Relaxed structures from a DFT study of amorphous MoN

They can include metastable forms and reference structures, such as a clean host or a free molecule. Learned potentials proposed many of the starting structures, and made any amorphous part.

A host's cell (56 Mo and 56 N atoms), relaxed in r2SCAN with forces of up to 0.26 eV/Å left:
112
Lattice="10.6059 -0.0188 -0.035 -0.0174 11.0754 -0.4426 -0.0369 -0.4403 11.0997" pbc="T T T"
N 3.356 10.584 -0.362
Mo 5.255 10.946 -0.416
Mo 0.167 9.344 -0.253
Mo 4.196 6.031 -0.24
Mo 1.636 3.818 -0.067
Mo 8.4 10.944 -0.102
N 3.752 4.082 0.01
N 1.027 10.967 0.389
N 7.728 3.633 0.499
N 0.518 5.45 0.542
N 3.842 7.782 0.728
N 9.587 1.495 0.919
N 7.473 6.358 0.875
Mo 1.596 7.203 0.898
N 10.069 7.952 1.006
Mo 5.838 8.084 1.049
N 7.681 9.229 0.995
Mo 6.38 2.174 1.228
Mo 9.464 6.117 1.351
Mo 2.633 1.037 1.456
N 5.222 9.959 1.512
Mo 3.795 3.475 1.804
N 4.512 1.525 1.894
N 1.802 2.871 1.924
Mo 8.965 3.07 2.019
Mo 6.959 10.803 2.044
Mo 1.221 4.746 2.315
Mo 6.443 5.646 2.371
Mo 9.19 9.334 2.403
Mo -0.004 0.38 2.495
Mo 3.865 6.833 2.638
N 5.597 3.858 2.733
N 7.653 1.68 2.816
N 9.905 4.65 2.891
N 1.687 6.963 2.887
N 5.837 7.523 2.946
Mo 3.881 10.705 2.871
N 3.144 4.883 3.155
N 1.922 0.114 3.268
N 3.417 8.827 3.251
Mo 1.344 9.107 3.358
N 7.637 10 3.782
N 10.268 1.944 3.927
N 7.577 5.286 3.907
N 10.134 8.297 3.914
Mo 7.092 3.228 3.967
Mo 9.287 6.324 4.249
Mo 8.599 0.831 4.535
Mo 4.611 4.709 4.613
Mo 2.221 6.055 4.704
N 4.828 0.44 4.802
Mo 5.794 7.041 4.849
Mo 9.851 3.66 4.909
Mo 0.65 0.383 5.004
N 0.265 5.554 5.22
Mo 9.173 9.545 5.238
N 1.909 9.906 5.202
Mo 3.473 8.504 5.263
N 7.809 7.271 5.403
Mo 6.621 10.328 5.526
N 6.056 3.778 5.735
N 5.41 8.758 5.785
Mo 5.704 1.812 5.932
N 2.956 4.628 5.932
Mo 7.48 5.269 5.899
Mo 3.404 0.26 6.264
N 9.728 0.37 6.339
N 1.931 1.59 6.272
N 2.229 7.381 6.323
N 10.34 3.162 6.769
Mo 0.395 6.655 6.833
Mo 3.872 6.174 6.916
N 10.28 8.585 6.937
N 7.909 9.55 6.923
Mo 3.177 2.999 6.959
N 6.913 0.842 7.138
Mo 8.592 2.002 7.074
Mo 1.539 9.393 7.059
N 5.96 6.026 7.168
Mo 8.509 7.516 7.233
Mo 4.773 9.272 7.652
N 4.947 2.513 7.795
Mo 9.117 4.485 7.834
Mo 6.106 4.149 8.003
Mo 0.893 2.184 8.087
N 0.175 5.492 8.249
Mo 9.499 -0.291 8.312
N 2.926 8.958 8.343
N 0.902 0.163 8.502
Mo 5.677 0.609 8.614
N 7.788 3.141 8.68
N 2.162 3.593 8.81
N 8.127 6.35 8.87
Mo 7.139 9.376 8.893
Mo 6.009 6.82 9.047
N 3.689 6.421 9.072
Mo 2.776 -0.125 9.27
Mo 1.855 5.711 9.277
N 7.877 0.259 9.502
Mo 3.778 2.363 9.484
N 5.323 8.685 9.607
N 9.075 8.996 9.67
N 5.791 4.878 9.913
N 10.487 2.698 9.966
N 1.074 7.395 9.955
Mo 8.599 1.986 10.22
Mo 2.94 8.197 10.205
Mo 7.686 4.774 10.264
Mo 0.322 0.745 10.503
N 5.472 1.337 10.488
N 2.344 1.4 10.598
Mo 8.223 7.318 10.652

A host's cell (56 Mo and 56 N atoms), relaxed in r2SCAN with forces of up to 0.25 eV/Å left:
112
Lattice="10.7448 -0.1602 0.0032 -0.1584 11.0033 0.1257 0.0035 0.1262 10.7966" pbc="T T T"
N 1.958 3.938 0.109
N 4.276 9.136 0.125
Mo 5.945 5.652 0.411
Mo 0.049 8.658 0.513
N 2.014 0.065 0.597
N 7.724 2.061 0.811
N 10.229 2.513 0.838
N 2.017 8.249 0.768
N 5.686 3.718 0.851
N 7.913 5.356 0.887
Mo 8.55 9.982 0.926
N 4.741 0.227 1.216
Mo 0.225 0.847 1.217
Mo 3.696 3.781 1.202
N 4.158 5.987 1.231
Mo 5.926 9.48 1.471
Mo 5.813 1.859 1.582
Mo 0.816 3.782 1.821
N 6.204 7.524 1.839
Mo 3.19 9.69 1.794
N 0.954 5.762 1.942
N 9.221 8.367 1.895
Mo 2.64 6.749 2.233
N 9.137 0.107 2.34
Mo 2.764 1.284 2.289
Mo 8.924 2.36 2.459
Mo 10.279 6.818 2.67
Mo 8.028 4.982 2.798
N 1.019 0.245 3.009
N 4.16 2.57 3.041
Mo 5.394 6.211 3.158
N 6.965 1.739 3.251
Mo 7.678 7.788 3.279
N 2.96 8.416 3.255
Mo 10.239 9.598 3.379
Mo 7.199 10.733 3.586
N 3.426 10.852 3.688
Mo 3.021 4.006 3.813
Mo 0.456 2.021 3.913
N 1.09 3.91 3.886
N 6.439 4.646 3.913
N 3.371 5.977 4.042
Mo 5.198 1.009 4.156
Mo 4.641 9.325 4.259
Mo 10.025 4.462 4.414
N 0.151 6.414 4.542
N 9.364 2.392 4.563
N 6.105 7.529 4.573
N 8.466 9.199 4.558
Mo 7.454 3.048 4.81
Mo 1.835 7.573 4.797
Mo 1.912 0.172 4.897
N 0.858 9.358 5.082
N 6.171 10.491 5.323
Mo 7.24 5.859 5.448
Mo 10.02 7.876 5.37
N 5.705 2.349 5.594
N 3.19 3.567 5.83
N 3.518 0.844 5.905
N 0.971 1.778 5.901
N 3.696 8.359 5.864
Mo 3.558 5.513 5.979
Mo 9.69 1.205 6.36
N 5.417 5.679 6.38
N 10.499 4.332 6.501
Mo 7.708 9.692 6.581
N 8.071 2.549 6.713
Mo 5.552 7.756 6.721
Mo 4.169 10.161 6.732
Mo 6.769 0.974 6.799
N 0.877 7.449 6.808
Mo 1.484 3.555 6.917
Mo 4.443 2.361 7.042
N 8.235 5.48 7.014
N 9.364 8.611 7.202
Mo 0.592 9.542 7.285
Mo 2.302 0.785 7.633
N 8.477 0.219 7.699
Mo 2.813 7.396 7.669
N 5.925 9.815 7.671
N 0.217 0.444 7.822
Mo 0.577 5.77 7.865
Mo 8.124 7.189 7.873
N 2.617 9.631 7.899
Mo 9.175 3.583 7.97
N 4.448 3.923 8.267
Mo 5.229 5.796 8.445
N 5.997 1.54 8.639
N 1.792 2.645 8.611
N 4.655 7.761 8.682
Mo 9.361 9.933 9.039
Mo 10.686 1.667 9.128
Mo 2.752 4.657 9.092
N 7.58 3.563 9.226
N 3.444 0.565 9.301
Mo 6.495 8.696 9.268
N 9.973 5.165 9.416
N 1.967 6.564 9.398
N 0.452 9.262 9.399
N 6.833 6.562 9.463
Mo 7.837 1.566 9.712
Mo 5.65 3.299 9.707
N 8.446 8.361 9.771
Mo 2.33 9.835 9.966
Mo 5.196 0.284 10.104
N 9.568 0.471 10.313
Mo 3.575 7.357 10.3
Mo 2.425 2.014 10.5
Mo 8.967 6.602 10.506
N 6.847 10.363 10.513
Mo 8.897 3.834 10.793
Mo 0.591 6.08 10.825

A host's cell (56 Mo and 56 N atoms), relaxed in r2SCAN with forces of up to 0.25 eV/Å left:
112
Lattice="10.9723 0.0821 -0.1936 0.0798 10.902 0.2271 -0.1949 0.2266 11.0005" pbc="T T T"
N 8.923 8.445 0.08
N 2.021 5.382 0.235
N 4.214 10.93 0.227
Mo 5.837 9.745 0.384
N 1.055 7.674 0.516
Mo 8.879 0.859 0.575
Mo 5.83 2.944 0.62
Mo 8.404 3.696 0.59
N 0.717 10.152 0.685
Mo 3.05 6.842 1.226
N 4.429 8.406 1.165
N 7.551 10.46 1.177
Mo 1.17 0.906 1.478
N 4.136 3.721 1.451
N 6.639 6.703 1.558
Mo 0.572 6.057 1.673
N 9.607 6.987 2.025
Mo 8.133 8.625 1.991
N 10.221 1.02 2.109
N 1.045 3.013 2.063
Mo 1.375 8.919 2.096
Mo 3.733 10.228 2.095
Mo 5.387 5.214 2.193
N 5.87 1.804 2.294
Mo 2.597 4.466 2.391
N 2.872 1.044 2.483
N 8.815 3.96 2.497
Mo 8.032 5.753 2.653
Mo 5.72 8.067 2.718
Mo 6.545 10.808 2.947
N 3.819 6.136 3.066
N 10.847 9.267 3.162
Mo 9.766 2.52 3.331
Mo 7.017 3.084 3.338
N 0.891 5.557 3.637
N 2.659 9.017 3.722
N 8.019 9.663 3.737
Mo 4.422 1.438 3.832
Mo 1.695 2.134 3.825
Mo 10.603 7.314 3.837
Mo 9.63 10.704 3.824
N 6.515 4.993 3.9
N 3.223 3.438 4.039
Mo 2.332 6.98 4.167
N 8.96 6.194 4.473
N 1.317 0.479 4.836
Mo 8.098 7.96 4.845
N 5.852 8.18 4.766
N 5.755 10.888 4.765
N 5.854 2.51 4.958
N 0.083 2.833 4.976
Mo 4.999 6.239 4.963
Mo 4.218 9.594 4.99
Mo 0.975 9.293 5.185
Mo 1.607 4.351 5.257
Mo 7.964 1.812 5.523
N 10.072 8.37 5.51
Mo 7.543 5.376 5.657
N 3.126 5.757 5.67
Mo 10.709 0.991 5.771
Mo 4.236 3.506 5.841
N 8.957 11.034 5.854
Mo 2.721 0.89 6.325
Mo 5.395 0.942 6.294
N 5.652 4.751 6.337
N 0.178 5.401 6.281
Mo 10.009 3.797 6.357
N 2.725 9.488 6.384
N 2.367 2.942 6.647
Mo 2.847 7.506 6.794
Mo 6.058 8.234 6.751
Mo 0.298 7.209 7.102
Mo 9.723 9.495 7.226
N 5.269 9.988 7.179
N 7.104 1.845 7.293
N 8.602 4.886 7.279
N 7.824 8.582 7.697
Mo 5.534 5.959 7.83
Mo 1.261 4.388 7.888
N 4.461 7.643 7.938
N 10.741 11.115 7.9
N 10.764 2.971 7.998
Mo 1.543 9.885 8.054
Mo 7.935 6.567 8.202
N 1.805 6.302 8.275
Mo 3.665 2.561 8.366
N 2.602 0.866 8.452
N 0.169 8.469 8.756
Mo 6.246 1.839 8.923
Mo 4.425 10.688 8.862
Mo 9.757 4.554 8.958
Mo 10.525 1.495 9.357
N 2.39 3.741 9.499
N 2.88 9.267 9.453
Mo 7.839 9.447 9.501
N 6.34 10.865 9.642
N 5.013 3.223 9.718
N 4.8 5.984 9.694
Mo 0.634 6.619 9.895
Mo 4.282 7.996 9.938
N 8.162 5.416 9.97
N 9.167 11.101 10.065
Mo 10.424 9.352 10.204
N 6.233 8.244 10.266
N 9.845 3.234 10.516
Mo 2.158 10.968 10.531
Mo 3.741 4.662 10.588
N 1.22 1.849 10.68
N 7.318 2.256 10.772
Mo 6.492 6.128 10.752
Mo 9.222 6.778 10.934
Mo 0.804 3.791 10.983

A host's cell (56 Mo and 56 N atoms), relaxed in r2SCAN with forces of up to 0.28 eV/Å left:
112
Lattice="10.7086 -0.1 0.0716 -0.1026 10.9408 0.0457 0.0727 0.0452 10.838" pbc="T T T"
Mo 5.497 8.065 0.102
N 1.718 2.478 0.467
Mo 2.938 4.062 0.524
Mo 10.395 4.837 0.564
N 1.996 10.71 0.743
Mo 1.907 6.851 0.828
Mo 7.798 2.771 0.931
Mo 10.468 2.073 1.049
N 6.331 1.285 1.121
N 3.623 8.11 1.07
Mo 7.925 10.868 1.085
N 6.25 6.53 1.52
N 8.461 4.768 1.566
N 6.155 9.527 1.606
Mo 7.65 8.123 1.687
N 4.002 2.741 1.793
N 3.165 5.642 1.919
Mo 2.467 1.318 2.033
N 0.353 3.947 2.019
N 0.377 6.438 2.013
Mo 10.339 8.18 2.039
N 8.827 1.474 2.227
Mo 2.688 9.343 2.447
N 8.72 9.712 2.635
N 6.644 3.319 2.749
Mo 4.6 6.805 2.709
N 3.993 0.044 2.767
N 0.673 9.662 2.803
Mo 6.882 5.191 2.954
N 8.739 7.031 2.99
Mo 10.301 0.212 3.093
Mo 5.388 1.758 3.061
Mo 9.697 5.16 3.16
Mo 3.813 4.147 3.322
Mo 2.111 6.651 3.62
N 1.407 1.055 3.721
Mo 0.896 3.072 3.678
Mo 5.331 9.745 3.714
Mo 7.867 2.11 3.931
N 6.651 0.406 4.042
N 9.523 3.371 4.103
N 2.058 4.624 4.325
N 6.608 8.356 4.519
N 3.99 6.591 4.606
Mo 3.122 0.341 4.696
Mo 1.05 9.056 4.671
Mo 8.101 9.838 4.655
N 9.258 0.705 4.825
N 4.953 3.117 4.84
N 7.094 5.332 4.952
N 9.765 5.826 5.056
Mo 8.225 7.295 5.107
Mo 3.646 8.416 5.14
N 9.748 8.661 5.149
Mo 5.169 5.177 5.414
Mo 3.039 3.219 5.57
Mo 8.525 4.065 5.641
Mo 0.335 0.879 5.654
Mo 5.821 1.317 5.683
Mo 0.754 5.452 5.667
N 1.442 7.317 5.704
N 1.107 2.622 5.796
N 7.412 2.456 5.953
N 1.543 10.392 6.106
N 3.889 1.227 6.445
Mo 6.095 9.101 6.425
Mo 8.24 0.534 6.716
N 3.905 4.457 6.987
N 5.454 6.697 7.032
N 8.419 6.807 7.024
N 4.075 9.157 6.963
Mo 9.121 8.89 7.086
N 6.396 0.024 7.337
Mo 2.064 8.612 7.313
Mo 0.369 3.405 7.457
N 10.075 1.299 7.554
N 9.076 3.834 7.622
N 0.493 5.511 7.691
N 0.099 8.648 8.025
Mo 4.369 0.015 8.09
Mo 0.415 10.69 8.062
Mo 4.09 2.622 8.152
N 6.051 3.053 8.241
Mo 5.479 5.096 8.29
Mo 9.185 5.676 8.343
N 2.655 6.8 8.326
Mo 7.067 7.482 8.314
Mo 2.334 4.773 8.38
N 1.925 2.628 8.511
Mo 4.344 7.749 8.459
N 2.288 10.446 8.72
Mo 7.647 3.47 9.11
Mo 7.189 10.19 9.105
Mo 0.812 7.055 9.227
Mo 9.451 1.374 9.452
N 4.075 4.202 9.621
N 5.695 6.57 9.627
N 4.392 9.39 9.708
N 4.499 1.22 9.754
Mo 2.457 1.303 9.865
N 9.441 6.307 10.233
N 8.827 10.464 10.181
N 1.499 5.218 10.315
N 9.476 3.182 10.4
Mo 9.032 8.368 10.403
Mo 2.49 9.143 10.42
Mo 7.418 5.977 10.694
Mo 5.123 2.844 10.848
N 6.618 4.117 10.821
Mo 5.547 10.736 10.796
N 0.387 8.467 10.86
Mo 0.116 10.604 10.873
